Relaxed structures: amorphous SiO2/HfO2 with an oxide layer of 50% Ga and 50% Te

Each slab has the added oxide between SiO2 below and HfO2 above. Learned potentials melted, quenched and relaxed it. DFT then relaxed only its middle, for up to 12 steps.

A slab (Ga4Hf24O110Si24Te4), relaxed in r2SCAN:
166
Lattice="10.5 0 0 0 10.5 0 0 0 29" pbc="T T F"
O 6.786 10.088 5.096
O 1.712 0.873 5.224
O 9.535 0.22 5.301
O 4.285 0.281 5.289
O 4.627 8.132 5.355
O 3.583 2.873 5.647
O 4.343 5.45 5.602
O 7.779 2.079 5.655
O 2.183 6.984 5.67
Si 5.308 9.598 5.706
Si 8.001 0.454 5.833
Si 3.167 1.306 5.856
Si 0.483 0.132 6.035
O 9.868 6.897 5.98
Si 3.774 6.914 6.066
O 8.024 4.979 6.246
O 0.832 9.074 6.309
Si 4.42 4.039 6.43
Si 0.841 7.464 6.458
Si 7.532 3.424 6.579
O 5.934 3.531 6.637
Si 8.569 6.41 6.869
O 7.524 7.674 7.111
O 5.565 9.463 7.303
O 7.997 10.326 7.363
O 0.487 0.898 7.482
O 3.092 1.121 7.462
O 3.866 6.94 7.711
O 8.294 2.97 7.93
O 3.903 4.361 7.944
Si 7.041 9.083 7.865
O 1.005 6.893 7.982
Si 1.804 0.98 8.427
O 9.058 6.115 8.38
Si 9.037 4.408 8.835
Si 3.947 5.738 8.818
O 0.169 4.419 8.934
Si 0.968 5.85 9.215
O 1.48 2.215 9.397
O 6.985 8.833 9.437
O 2.284 10.268 9.411
O 2.521 5.656 9.614
O 5.033 5.602 9.983
O 8.259 4.418 10.261
O 0.346 6.495 10.558
O 9.293 8.534 10.588
Si 7.697 8.319 10.785
Si 1.785 2.507 10.96
O 3.192 3.25 11.023
Si 2.386 10.134 11.034
O 7.269 6.768 11.11
Si 0.131 7.925 11.249
Ga 4.252 4.634 11.338
O 1.405 8.877 11.286
Si 7.55 5.21 11.481
O 1.846 1.027 11.695
O 0.524 3.216 11.709
O 3.794 9.894 11.798
O 6.299 4.149 11.991
O 7.246 9.313 11.963
O 7.276 1.527 12.36
O 3.692 5.65 12.678
O 8.476 5.371 12.807
O 10.336 7.672 12.812
O 4.763 2.16 12.887
Si 6.271 2.692 12.947
Si 7.401 0.019 13.028
Ga 4.384 0.394 13.183
Ga 0.44 3.146 13.484
O 8.809 10.394 13.802
Si 2.872 5.403 14.024
O 6.051 10.325 13.956
O 1.837 4.155 14.094
Si 0.531 7.354 14.198
Si 8.947 5.194 14.329
O 2.045 6.828 14.282
O 6.694 3.018 14.458
O 9.434 3.655 14.486
O 0.607 1.669 14.66
O 10.118 6.172 14.819
O 3.654 0.211 14.955
O 3.973 5.083 15.188
O 0.242 8.665 15.184
Hf 9.835 0.219 15.437
Te 6.446 7.148 15.441
O 7.8 5.281 15.467
O 7.867 8.169 15.843
O 5.032 8.467 15.99
O 8.46 1.36 16.09
Hf 7.837 3.188 16.067
Te 1.849 2.358 16.155
Te 5.051 10.332 16.161
O 0.79 3.815 16.792
Hf 4.55 4.725 17.008
O 1.039 0.888 17.075
O 6.011 6.282 17.147
Te 10.367 7.994 17.111
O 6.149 3.279 17.194
O 9.389 9.674 17.316
O 1.524 8.785 17.43
O 3.399 3.137 17.637
O 3.294 6.061 17.672
O 3.896 10.207 17.806
O 8.477 3.064 18.207
O 8.4 6.421 18.336
Ga 1.081 4.542 18.529
O 0.995 6.397 18.761
O 6.555 9.982 18.79
Hf 1.344 10.066 18.963
O 5.192 4.721 19.141
O 1.213 2.749 19.15
Hf 6.591 3.064 19.174
Hf 6.548 6.436 19.167
O 10.213 8.556 19.37
Hf 8.489 9.903 19.391
O 10.213 0.621 19.543
Hf 3.132 6.683 19.463
O 4.961 7.773 19.498
O 5.083 1.717 19.585
Hf 3.254 2.768 19.578
Hf 4.77 9.995 19.565
Hf 9.701 2.612 19.713
Hf 9.66 6.555 19.78
O 10.157 4.595 19.855
O 2.633 0.846 20.021
O 2.407 8.508 20.043
O 7.834 1.404 20.098
O 2.577 4.727 20.083
O 7.749 8.04 20.147
O 7.439 4.739 20.155
O 8.98 2.947 21.727
O 3.729 2.951 21.731
O 3.729 6.45 21.729
O 8.978 6.446 21.727
O 3.729 9.948 21.73
O 8.978 9.946 21.728
O 1.2 2.947 21.926
O 6.451 2.946 21.924
O 1.201 6.449 21.924
O 6.45 6.447 21.923
O 1.201 9.949 21.925
O 6.45 9.947 21.923
Hf 2.313 1.198 22.214
Hf 7.563 1.197 22.21
Hf 2.314 4.7 22.214
Hf 7.564 4.697 22.21
Hf 2.315 8.199 22.212
Hf 7.563 8.198 22.21
Hf 4.978 2.947 23.315
Hf 10.226 2.946 23.313
Hf 4.977 6.446 23.314
Hf 10.226 6.446 23.313
Hf 4.977 9.946 23.314
Hf 10.227 9.946 23.314
O 0.872 1.196 23.737
O 3.68 1.2 23.688
O 6.122 1.197 23.736
O 8.929 1.2 23.685
O 0.87 4.697 23.735
O 3.68 4.704 23.689
O 6.122 4.696 23.735
O 8.93 4.699 23.686
O 0.872 8.197 23.737
O 3.68 8.2 23.689
O 6.123 8.196 23.733
O 8.929 8.198 23.685

A slab (Ga4Hf24O110Si24Te4), relaxed in r2SCAN:
166
Lattice="10.5 0 0 0 10.5 0 0 0 29" pbc="T T F"
O 10.209 9.089 5.218
O 7.659 10.104 5.208
O 9.969 1.146 5.306
O 5.818 1.536 5.323
O 5.078 9.391 5.283
O 4.571 6.675 5.399
O 2.568 8.235 5.418
O 1.618 2.688 5.569
Si 9.177 10.267 5.739
Si 6.171 0 5.784
O 4.926 4.071 5.77
O 2.42 5.132 5.81
Si 4.148 8.184 5.872
Si 1.2 8.951 5.932
O 1.77 10.483 5.944
O 7.561 3.459 5.958
Si 0.911 1.338 6.074
Si 6.017 2.934 6.162
Si 4.015 5.354 6.187
Si 1.333 4.062 6.403
O 10.188 4.301 6.41
Si 8.727 3.839 7.047
O 0.701 8.116 7.236
O 6.209 0.022 7.414
O 9.097 10.41 7.378
O 4.386 8.223 7.495
O 0.667 1.459 7.674
O 5.759 2.565 7.733
O 4.184 5.686 7.796
O 1.819 3.884 7.925
O 8.077 5.046 7.908
O 8.884 2.545 8.02
Si 9.695 1.157 8.264
Si 5.887 1.155 8.524
Si 4.749 7.035 8.556
O 6.361 6.863 8.765
Si 0.97 7.788 8.771
O 4.314 0.862 8.862
O 1.623 6.31 8.889
Si 7.059 5.4 9.145
Si 1.874 4.769 9.301
O 2.048 8.896 9.305
O 10.127 7.883 9.65
O 5.861 4.436 9.746
O 9.967 0.899 9.817
O 6.938 1.106 9.757
O 3.278 4.554 10.041
O 4.173 7.548 9.975
Si 3.567 1.154 10.249
O 2.016 1.624 10.233
O 0.772 4.405 10.447
O 8.082 5.347 10.392
Si 3.156 8.711 10.469
Si 4.615 3.967 10.703
Si 0.608 1.189 10.925
O 4.442 2.36 10.902
O 6.122 9.498 11.002
O 3.605 10.198 10.98
Si 7.167 0.245 11.156
Ga 9.47 8.439 11.213
O 8.562 9.966 11.426
O 2.449 8.135 11.813
O 0.877 10.339 11.761
O 0.088 2.383 11.899
Si 0.39 3.977 11.96
Si 8.25 5.605 11.954
O 8.177 7.257 11.992
O 4.727 4.529 12.213
Ga 6.612 8.246 12.183
O 6.97 1.233 12.435
O 9.624 4.903 12.422
O 5.323 7.063 12.595
Si 1.302 8.998 12.569
O 10.498 8.1 12.712
O 7.11 5.158 13.012
O 1.526 4.183 13.131
Si 5.509 5.566 13.163
O 6.479 9.242 13.783
O 1.872 9.392 14.027
Te 4.514 9.465 13.984
Ga 6.803 0.672 14.146
O 4.949 0.663 14.622
Te 1.764 5.278 14.721
O 4.997 5.523 14.689
O 0.033 5.06 15.384
Te 8.721 6.086 15.501
O 4.458 8.503 15.557
O 7.666 0.759 15.699
Te 0.777 9.284 15.669
Ga 5.199 6.847 15.938
O 1.71 0.371 16.038
O 2.463 4.129 16.01
O 7.914 4.503 16.008
O 7.05 7.266 16.027
O 1.84 7.804 16.124
O 9.235 6.553 17.29
O 4.144 6.608 17.454
Hf 7.573 0.638 17.622
O 8.765 9.426 17.666
O 0.855 2.44 17.84
O 6.191 2.416 17.78
O 8.716 2.359 17.753
O 0.844 9.321 17.842
O 6.251 9.428 17.849
Hf 7.489 3.986 17.936
Hf 1.999 0.684 17.986
Hf 7.546 7.79 18.031
Hf 2.182 3.971 18.059
O 1.397 5.881 18.057
O 6.628 5.865 18.091
Hf 2.384 7.735 18.182
O 3.362 2.092 18.304
O 3.347 9.699 18.337
O 3.808 4.359 19.192
O 9.018 4.355 19.241
Hf 9.996 2.422 19.334
Hf 5.014 5.986 19.306
Hf 10.269 5.989 19.312
Hf 4.994 2.535 19.365
Hf 4.988 9.322 19.394
Hf 9.974 9.435 19.374
O 8.867 0.648 19.521
O 8.975 7.613 19.542
O 3.758 7.582 19.704
O 0.955 0.641 19.778
O 5.832 0.685 19.813
O 0.976 4.105 19.821
O 6.27 4.096 19.826
O 1.012 7.718 19.814
O 6.298 7.727 19.798
O 5.046 2.421 21.48
O 10.296 2.419 21.476
O 5.049 5.92 21.48
O 10.301 5.922 21.479
O 5.049 9.423 21.481
O 10.299 9.424 21.479
O 2.324 2.421 21.678
O 7.575 2.42 21.676
O 2.328 5.919 21.677
O 7.577 5.921 21.674
O 2.327 9.421 21.677
O 7.576 9.421 21.683
Hf 1.213 0.67 21.962
Hf 6.464 0.67 21.966
Hf 1.214 4.171 21.963
Hf 6.463 4.17 21.963
Hf 1.216 7.67 21.963
Hf 6.465 7.67 21.965
Hf 3.799 2.42 23.067
Hf 9.05 2.419 23.064
Hf 3.801 5.919 23.066
Hf 9.05 5.919 23.064
Hf 3.801 9.421 23.066
Hf 9.053 9.419 23.067
O 5.097 0.672 23.438
O 10.349 0.671 23.436
O 5.096 4.169 23.436
O 10.346 4.17 23.434
O 5.098 7.669 23.437
O 10.348 7.672 23.435
O 2.656 0.671 23.489
O 7.907 0.672 23.491
O 2.654 4.171 23.492
O 7.905 4.17 23.487
O 2.657 7.671 23.488
O 7.907 7.668 23.491

A slab (Ga4Hf24O110Si24Te4), relaxed in r2SCAN:
166
Lattice="10.5 0 0 0 10.5 0 0 0 30" pbc="T T F"
O 7.376 3.233 5.314
O 6.539 0.26 5.722
Si 7.037 1.801 6.099
O 9.09 5.178 6.214
O 6.461 5.6 6.268
Si 7.638 4.477 6.355
O 8.537 1.467 6.627
O 4.227 7.091 6.728
O 10.352 9.984 6.684
O 5.668 2.308 6.839
O 6.605 8.215 6.787
O 0.634 2.072 6.907
O 10.481 7.232 6.942
Si 6.073 9.755 6.939
Si 5.798 6.813 7.097
O 4.453 9.65 7.076
Si 9.944 0.983 7.214
O 2.06 8.692 7.209
O 3.15 3.108 7.304
O 0.946 4.693 7.316
Si 10.15 5.696 7.34
Si 3.575 8.362 7.546
Si 0.469 8.68 7.459
Si 1.544 3.213 7.645
O 7.687 3.846 7.853
Si 4.573 2.698 7.965
O 6.627 10.364 8.354
O 5.784 6.479 8.704
O 9.738 0.863 8.814
O 9.519 5.755 8.833
O 4.537 1.378 8.921
O 5.279 3.87 8.88
O 0.088 8.867 9.041
O 3.736 7.984 9.135
O 1.504 2.949 9.233
Si 6.876 3.673 9.237
Si 5.978 0.838 9.486
O 6.988 2.121 9.723
Si 10.307 10.264 9.841
Si 4.765 7.004 9.906
O 7.542 4.752 10.259
Si 8.86 5.775 10.308
O 1.114 0.506 10.444
Si 1.535 2.069 10.638
O 3.882 5.921 10.756
O 8.543 7.272 10.832
O 5.877 0.049 10.868
O 5.657 7.878 10.9
O 9.166 9.899 10.897
O 9.905 5.171 11.349
O 2.967 2.038 11.395
O 0.47 2.797 11.629
Si 8.751 8.601 11.772
Si 5.853 9.207 11.816
Si 3.365 5.419 12.246
Si 0.32 4.26 12.299
Te 6.308 3.107 12.357
O 1.776 4.991 12.357
O 4.156 3.988 12.482
O 7.343 8.991 12.462
Si 3.545 2.44 12.884
O 9.907 8.441 12.874
O 4.709 9.376 12.884
O 5.106 1.884 13.174
O 7.223 4.646 13.168
O 7.81 2.289 13.319
O 3.842 6.391 13.396
O 2.044 8.538 13.543
O 9.888 4.067 13.669
Ga 3.792 8.17 13.868
Si 8.331 3.713 14.003
Si 0.56 8.35 14.039
O 2.605 2.255 14.107
O 0.249 6.851 14.656
O 5.262 4.435 15.159
O 4.917 7.887 15.341
O 0.207 9.374 15.255
Te 9.021 6.518 15.409
O 7.928 3.846 15.56
O 8.288 8.25 15.736
Ga 4.663 6.08 15.846
Te 8.49 10.164 15.849
O 4.39 0.681 15.982
Si 6.412 4.152 16.285
Te 3.27 2.131 16.351
O 1.744 1.06 16.587
O 6.857 10.187 16.683
O 3.127 6.112 16.762
O 2.944 9.026 16.838
O 6.39 5.695 16.932
Hf 4.89 9.383 16.869
O 9.705 6.105 17.01
Hf 1.178 9.668 17.062
O 6.055 2.893 17.174
O 9.516 10.406 17.427
O 3.712 2.15 18.276
O 4.987 7.929 18.377
O 0.865 7.976 18.418
Ga 6.043 1.627 18.54
O 5.107 10.492 18.635
Hf 2.766 6.445 18.656
O 1.054 5.357 18.817
O 8.032 7.669 18.795
O 7.945 1.906 18.857
O 0.935 2.491 18.872
O 4.502 5.322 18.919
O 1.152 0.013 18.961
O 8.057 5.05 18.956
Hf 6.354 6.364 19.051
Hf 9.748 6.458 19.085
Hf 9.82 1.306 19.177
Ga 2.484 1.373 19.458
O 5.93 2.674 20.086
O 2.919 7.981 20.086
Hf 4.737 9.179 20.205
Hf 7.831 3.61 20.305
Hf 0.99 3.955 20.32
Hf 1.152 8.957 20.291
Hf 4.357 3.917 20.36
Hf 7.987 8.934 20.419
O 9.673 2.746 20.589
O 6.248 7.79 20.594
O 9.886 7.91 20.557
O 9.623 10.433 20.634
O 2.737 2.745 20.689
O 2.932 10.461 20.712
O 6.268 5.109 20.779
O 2.719 5.271 20.751
O 9.862 5.263 20.775
O 6.462 10.313 20.767
O 1.053 4.029 22.419
O 4.547 4.03 22.418
O 8.05 4.035 22.413
O 1.047 9.28 22.416
O 4.556 9.282 22.414
O 8.046 9.283 22.417
O 1.049 1.305 22.616
O 4.552 1.306 22.61
O 8.05 1.31 22.601
O 1.052 6.555 22.612
O 4.55 6.557 22.608
O 8.049 6.558 22.609
Hf 2.799 0.193 22.899
Hf 6.302 0.19 22.899
Hf 9.797 0.193 22.9
Hf 2.801 5.44 22.904
Hf 6.299 5.442 22.899
Hf 9.8 5.444 22.899
Hf 1.05 2.778 24.004
Hf 4.552 2.775 24.001
Hf 8.05 2.777 23.995
Hf 1.05 8.027 24
Hf 4.551 8.027 23.999
Hf 8.049 8.027 24
O 2.802 1.627 24.427
O 6.304 1.626 24.424
O 9.795 1.629 24.427
O 2.799 4.068 24.378
O 6.298 4.067 24.369
O 9.798 4.07 24.371
O 2.802 6.879 24.427
O 6.298 6.876 24.426
O 9.8 6.878 24.425
O 2.8 9.32 24.368
O 6.299 9.319 24.375
O 9.795 9.32 24.372

A slab (Ga4Hf24O110Si24Te4), relaxed in r2SCAN:
166
Lattice="10.5 0 0 0 10.5 0 0 0 29" pbc="T T F"
O 6.931 1.698 5.019
O 6.355 4.455 5.249
O 7.755 9.486 5.244
O 8.863 3.273 5.368
O 6.727 7.056 5.519
O 9.401 7.14 5.606
Si 7.271 3.165 5.663
Si 6.895 0.259 5.821
O 5.298 10.439 5.823
O 0.881 2.665 5.856
O 4.234 6.1 5.934
Si 8.002 7.991 5.905
Si 5.842 5.8 6.064
O 1.516 6.285 6.072
O 3.029 1.208 6.441
Si 10.006 3.238 6.506
O 3.01 3.944 6.464
Si 10.464 6.344 6.613
Si 2.876 5.554 6.657
Si 2.219 2.569 6.775
Si 4.367 0.51 7.027
O 10.113 4.796 6.951
O 7.133 3.147 7.276
O 7.339 0.576 7.38
O 8.03 8.326 7.49
O 6.109 5.636 7.651
O 9.803 2.257 7.824
O 5.075 1.674 7.929
O 10.271 7.116 8.036
O 4.183 9.731 7.989
Si 6.678 1.872 8.147
O 2.779 5.827 8.257
O 1.797 2.549 8.355
Si 8.895 7.682 8.695
O 5.247 7.779 8.946
Si 0.411 2.053 8.964
Si 6.079 6.425 9.048
O 0.599 0.465 9.227
O 7.691 6.706 9.409
Si 4.699 9.21 9.417
O 7.302 1.95 9.656
O 9.312 8.869 9.652
Si 3.305 5.721 9.834
O 4.97 5.581 9.961
O 10.493 3.08 10.122
O 5.953 9.892 10.164
Si 10.334 9.954 10.229
O 3.462 9.338 10.441
O 2.64 6.977 10.64
O 2.708 4.429 10.652
O 9.357 0.519 10.976
Si 8.047 1.504 11.04
O 0.915 9.077 11.029
O 9.29 5.354 11.229
Si 2.406 8.456 11.279
Si 9.871 3.831 11.404
Si 6.456 9.644 11.72
O 8.638 2.822 11.83
O 7.449 8.361 11.869
O 7.1 0.645 12.013
Si 2.311 4.188 12.214
O 0.679 3.963 12.383
Te 8.015 6.315 12.433
O 5.238 9.513 12.745
O 3.045 2.919 12.906
O 2.557 8.532 12.904
O 0.875 0.63 13.132
O 2.758 5.499 13.083
O 9.321 7.229 13.37
O 5.18 6.69 13.576
Te 9.65 0.497 13.851
O 8.564 4.799 13.855
Ga 1.738 9.698 13.979
Si 3.99 5.768 14.134
Ga 5.408 8.416 14.146
Si 3.464 2.988 14.504
O 4.479 4.282 14.599
O 10.291 9.284 14.567
Te 10.194 5.271 14.742
O 4.183 1.663 15.047
O 7.13 8.445 14.954
Ga 8.921 8.069 15.203
O 2.129 3.259 15.379
O 3.412 6.566 15.432
O 9.954 1.165 15.536
O 7.073 0.853 15.645
O 4.809 9.35 15.68
O 2.064 10.301 15.667
O 9.442 6.491 15.964
O 10.178 3.988 16.119
Te 7.648 2.496 16.329
Hf 3.766 0.503 16.573
Hf 6.61 9.608 16.636
O 8.788 9.279 16.827
Si 3.684 6.258 17.007
O 0.769 8.241 16.951
Hf 0.339 10.172 16.956
Hf 1.348 3.363 17.21
O 6.127 2.979 17.352
O 2.438 5.218 17.389
O 5.191 6.072 17.424
O 0.448 1.65 17.793
O 8.4 1.745 17.846
O 3.062 2.171 17.766
O 5.352 0.192 17.873
O 3.083 7.523 17.878
Hf 1.052 6.706 18.104
O 6.749 8.17 18.079
O 2.403 10.196 18.346
O 9.634 6.933 18.612
O 0.311 4.667 18.775
Hf 8.533 8.669 18.893
O 7.588 4.917 19.018
O 10.146 9.975 18.952
Hf 6.29 3.307 19.321
Hf 6.046 6.415 19.273
Hf 9.636 1.348 19.457
Hf 2.87 1.265 19.572
Hf 3.038 8.573 19.577
O 7.635 10.322 19.648
O 5.094 4.733 19.694
Hf 9.289 5.43 19.808
Ga 5.864 0.228 19.905
O 4.798 2.027 20.049
O 1.328 7.559 19.955
O 4.607 7.514 20.141
O 1.045 1.989 20.175
O 8.074 2.541 20.217
O 7.89 7.235 20.221
O 4.167 10.116 20.192
O 2.764 0.881 21.788
O 6.267 0.881 21.788
O 9.762 0.875 21.785
O 2.758 6.13 21.786
O 6.265 6.132 21.783
O 9.768 6.125 21.784
O 2.765 3.406 21.977
O 6.264 3.408 21.974
O 9.764 3.401 21.98
O 2.764 8.656 21.978
O 6.264 8.658 21.975
O 9.766 8.652 21.977
Hf 1.014 2.287 22.269
Hf 4.514 2.29 22.269
Hf 8.013 2.288 22.27
Hf 1.014 7.536 22.27
Hf 4.513 7.542 22.267
Hf 8.013 7.539 22.265
Hf 2.764 4.874 23.368
Hf 6.264 4.875 23.365
Hf 9.764 4.873 23.369
Hf 2.764 10.123 23.37
Hf 6.265 10.124 23.368
Hf 9.764 10.121 23.368
O 1.012 0.913 23.74
O 4.514 0.915 23.74
O 8.015 0.915 23.744
O 1.011 6.163 23.745
O 4.512 6.166 23.736
O 8.014 6.166 23.736
O 1.015 3.722 23.795
O 4.515 3.725 23.795
O 8.011 3.725 23.795
O 1.015 8.972 23.796
O 4.515 8.973 23.796
O 8.013 8.973 23.792

A slab (Ga4Hf24O110Si24Te4), relaxed in r2SCAN:
166
Lattice="10.5 0 0 0 10.5 0 0 0 29" pbc="T T F"
O 0.493 5.216 5.003
O 2.573 7.153 5.191
O 10.473 7.84 5.446
O 10.097 2.412 5.606
Si 1.056 6.641 5.628
O 5.292 7.533 5.71
O 3.752 9.564 5.743
O 7.954 8.522 5.856
Si 0.107 3.94 5.995
Si 3.743 7.962 6.043
O 7.368 5.939 6.07
O 5.491 1.182 6.209
Si 6.806 7.455 6.326
O 10.063 10.273 6.333
Si 9.496 8.738 6.398
O 2.925 1.389 6.481
Si 4.159 0.345 6.635
O 8.011 1.134 6.743
Si 9.605 1.288 6.714
O 1.523 3.655 6.699
O 6.892 3.44 6.863
O 9.396 4.462 6.932
Si 6.64 1.864 7.14
Si 7.82 4.749 7.096
O 1.114 6.364 7.22
Si 2.595 2.684 7.372
O 3.295 7.754 7.607
O 3.906 3.559 7.691
O 6.683 7.696 7.938
O 9.544 8.254 7.959
O 10.08 1.79 8.208
O 5.128 5.672 8.159
O 4.412 10.347 8.171
Si 2.109 6.927 8.352
O 7.615 5.301 8.614
O 6.284 1.548 8.706
O 2.072 2.208 8.808
Si 4.027 4.717 8.812
Si 6.416 6.373 8.822
O 2.704 5.605 9.073
Si 5.114 0.643 9.4
Si 0.627 2.004 9.436
O 1.283 7.848 9.361
Si 10.164 8.009 9.404
O 9.491 6.678 10.031
O 0.308 3.354 10.264
O 4.515 4.166 10.274
O 5.535 9.908 10.337
O 4.295 1.614 10.404
O 6.051 6.722 10.364
O 9.906 9.236 10.397
O 0.818 0.817 10.496
Si 4.482 2.936 11.343
Si 0.408 10.038 11.389
O 3.685 7.446 11.521
Si 9.549 6.409 11.62
O 7.614 10.47 11.614
O 8.942 2.318 11.656
Si 5.262 7.137 11.718
Si 10.177 3.369 11.752
Si 6.117 9.911 11.827
O 9.587 4.849 11.986
O 1.734 9.322 11.99
O 5.92 2.796 12.188
O 0.237 7.331 12.2
O 2.094 5.576 12.282
O 8.168 6.871 12.338
Si 8.612 0.942 12.41
O 5.974 8.427 12.382
O 3.402 3.026 12.522
O 9.964 0.088 12.611
Te 2.095 7.417 12.737
O 5.397 0.363 12.949
O 5.525 6.002 12.921
O 0.633 3.035 13.003
Ga 2.121 4.07 13.29
Si 6.109 1.745 13.43
Te 7.299 5.687 13.617
O 7.722 1.412 13.717
Te 2.176 0.537 14.644
O 7.378 7.138 14.798
O 5.537 2.238 14.85
O 0.335 0.374 15.013
O 0.116 6.909 14.958
O 2.153 4.649 15.095
Ga 9.009 7.458 15.612
O 2.676 9.492 15.604
O 6.997 4.722 15.705
O 2.514 1.856 15.905
Ga 6.676 2.963 16.021
Te 3.922 5.192 16.101
O 8.559 9.163 16.273
Hf 9.513 0.458 16.439
Hf 0.766 5.789 16.448
O 8.215 1.985 16.569
O 2.761 6.528 16.658
O 9.108 6.022 16.84
O 5.321 8.798 17.007
Ga 3.578 9.293 17.181
O 3.532 3.902 17.463
O 5.19 5.867 17.625
O 0.551 0.886 17.654
O 0.814 3.869 17.694
Hf 7.348 5.45 17.662
O 6.232 3.479 17.817
O 0.73 7.246 17.803
Hf 7.025 9.266 17.803
Hf 2.267 2.243 17.909
O 6.215 0.684 18.019
O 3.341 0.382 18.135
O 8.716 0.023 18.446
O 7.165 7.373 18.388
Hf 7.641 2.14 18.657
O 8.52 4.154 18.701
O 3.425 8.281 18.769
Hf 4.682 4.232 19.337
Hf 5.155 7.264 19.299
O 3.719 2.429 19.441
Hf 1.759 7.303 19.393
Hf 10.41 0.411 19.538
Hf 4.847 0.67 19.489
Hf 10.339 3.859 19.483
O 3.562 5.875 19.685
O 1.14 2.13 19.837
O 5.943 9.236 19.787
O 9.197 2.077 19.863
O 6.219 5.51 19.919
O 0.873 5.542 20.004
O 0.983 9.182 19.957
O 6.2 2.161 20.051
O 4.986 0.398 21.616
O 10.236 0.395 21.612
O 4.986 3.902 21.618
O 10.238 3.897 21.608
O 4.985 7.398 21.619
O 10.235 7.396 21.609
O 2.266 0.395 21.816
O 7.516 0.394 21.802
O 2.267 3.893 21.812
O 7.516 3.895 21.803
O 2.266 7.396 21.814
O 7.513 7.393 21.81
Hf 1.153 2.144 22.097
Hf 6.401 2.144 22.093
Hf 1.154 5.645 22.094
Hf 6.399 5.642 22.101
Hf 1.152 9.144 22.097
Hf 6.401 9.145 22.096
Hf 3.74 0.395 23.204
Hf 8.987 0.392 23.194
Hf 3.739 3.894 23.205
Hf 8.989 3.892 23.193
Hf 3.739 7.395 23.206
Hf 8.99 7.391 23.195
O 2.593 2.145 23.629
O 5.036 2.148 23.57
O 7.843 2.142 23.617
O 10.284 2.147 23.568
O 2.593 5.645 23.625
O 5.036 5.645 23.58
O 7.843 5.64 23.623
O 10.285 5.642 23.565
O 2.595 9.145 23.628
O 5.038 9.147 23.574
O 7.844 9.146 23.618
O 10.285 9.141 23.568
